Relaxed point defects in Al4GeC4 (P63mc)

Each is one defect in a periodic cell, named by the atoms that it adds and removes. Nearby atoms may have rearranged, and its site needn't be the most stable one. Unless it was free, the lattice is the bulk crystal's, which may come from another functional.

One Al vacancy (Al55C56Ge14, net moment 1.1 μB), relaxed in r2SCAN:
125
Lattice="6.6172 5.7307 0 1.6543 -8.596 0 -1.6543 2.8653 -22.0062" pbc="T T T"
Al 0 -5.729 -21.99
Al 1.653 -2.866 -21.99
Al 0.001 0 -21.994
Al 3.309 0.001 -21.994
Al 1.654 2.865 -21.994
Al 4.965 2.864 -21.99
Al 3.309 5.731 -21.994
Al 1.656 -0.951 -20.156
Al 4.959 -0.957 -20.158
Al 0.003 1.907 -20.156
Al 3.305 1.91 -20.156
Al 1.658 4.773 -20.158
Al 4.963 4.78 -20.158
Al 0 -3.82 -20.131
C 1.663 -2.861 -19.835
C 0.001 -0.002 -19.821
C 3.31 0.002 -19.821
C 6.616 -0.009 -19.835
C 1.652 2.865 -19.821
C 4.955 2.871 -19.835
C 3.309 5.731 -19.821
Ge 1.678 -2.852 -17.833
Ge 0.002 -0.005 -17.825
Ge 3.312 0.004 -17.825
Ge 6.617 -0.026 -17.833
Ge 1.649 2.866 -17.825
Ge 4.94 2.879 -17.833
Ge 3.309 5.731 -17.827
C 0 -3.82 -17.43
C 1.66 -0.955 -17.183
C 4.963 -0.957 -17.179
C -0.002 1.906 -17.183
C 3.306 1.915 -17.183
C 1.656 4.777 -17.179
C 4.961 4.776 -17.179
Al 3.265 -3.789 -15.203
Al 1.674 -1.005 -15.209
Al 5.012 -0.933 -15.203
Al -0.053 1.918 -15.209
Al 3.342 1.953 -15.209
Al 4.958 4.723 -15.203
C 4.963 -2.865 -14.258
C 0.016 -0.031 -14.274
C 3.328 0.03 -14.274
C 1.619 2.867 -14.274
C 1.789 -2.791 -14.159
C 6.614 -0.154 -14.159
C 4.831 2.945 -14.159
Al 1.534 -4.715 -13.4
Al 0.008 -2.045 -13.4
Al 5.076 1.029 -13.4
Al 3.358 -1.876 -13.272
Al 1.654 0.955 -13.328
Al 3.254 3.845 -13.272
Al 4.968 6.626 -13.272
C 1.637 -4.768 -11.407
C 0.002 -1.929 -11.407
C 1.654 0.955 -11.38
C 4.978 0.967 -11.407
C 3.333 -1.887 -11.332
C 6.625 -1.943 -11.332
C 3.276 3.83 -11.332
Al 1.672 -2.858 -11.133
Al 0.013 -0.028 -11.099
Al 3.326 0.025 -11.099
Al 6.615 -0.019 -11.133
Al 1.624 2.868 -11.099
Al 4.948 2.877 -11.133
Al 4.963 -2.865 -11.021
Al 1.638 -4.765 -9.259
Al 0 -1.93 -9.259
Al 4.98 0.964 -9.259
Al 3.306 -1.893 -9.231
Al 6.633 -1.916 -9.231
Al 1.654 0.955 -9.24
Al 3.295 3.81 -9.231
C 1.658 -2.863 -8.837
C 4.963 -2.865 -8.828
C 0.011 -0.018 -8.84
C 3.318 0.019 -8.84
C 6.618 -0.004 -8.837
C 1.633 2.864 -8.84
C 4.959 2.867 -8.837
Ge 3.298 -5.731 -6.871
Ge 1.654 -2.865 -6.871
Ge 4.963 -2.865 -6.867
Ge 0.005 -0.009 -6.871
Ge 3.313 0.009 -6.871
Ge 6.617 0 -6.871
Ge 4.963 2.865 -6.871
C 1.652 -4.774 -6.193
C 3.309 -1.905 -6.197
C 6.621 -1.913 -6.197
C 1.654 0.955 -6.196
C 4.965 0.957 -6.193
C 3.304 3.818 -6.198
C 6.617 3.818 -6.193
Al 1.654 -4.775 -4.242
Al 4.962 -4.777 -4.245
Al 3.308 -1.908 -4.244
Al 6.619 -1.911 -4.245
Al 1.654 0.955 -4.244
Al 4.964 0.956 -4.242
Al 6.617 3.82 -4.242
C 3.309 -5.731 -3.262
C 1.655 -2.865 -3.261
C 4.963 -2.865 -3.263
C 0 -0.001 -3.262
C 3.308 0.001 -3.261
C 6.617 0 -3.261
C 4.962 2.866 -3.261
Al 1.654 -6.686 -2.253
Al 3.309 -3.82 -2.254
Al 6.617 -3.82 -2.254
Al 1.655 -0.955 -2.253
Al 4.963 -0.955 -2.254
Al 3.308 1.911 -2.254
Al 6.617 1.91 -2.253
C 1.655 -6.686 -0.342
C 3.309 -3.82 -0.341
C 6.616 -3.82 -0.341
C 1.655 -0.956 -0.34
C 4.962 -0.955 -0.341
C 3.309 1.91 -0.34
C 6.618 1.911 -0.34
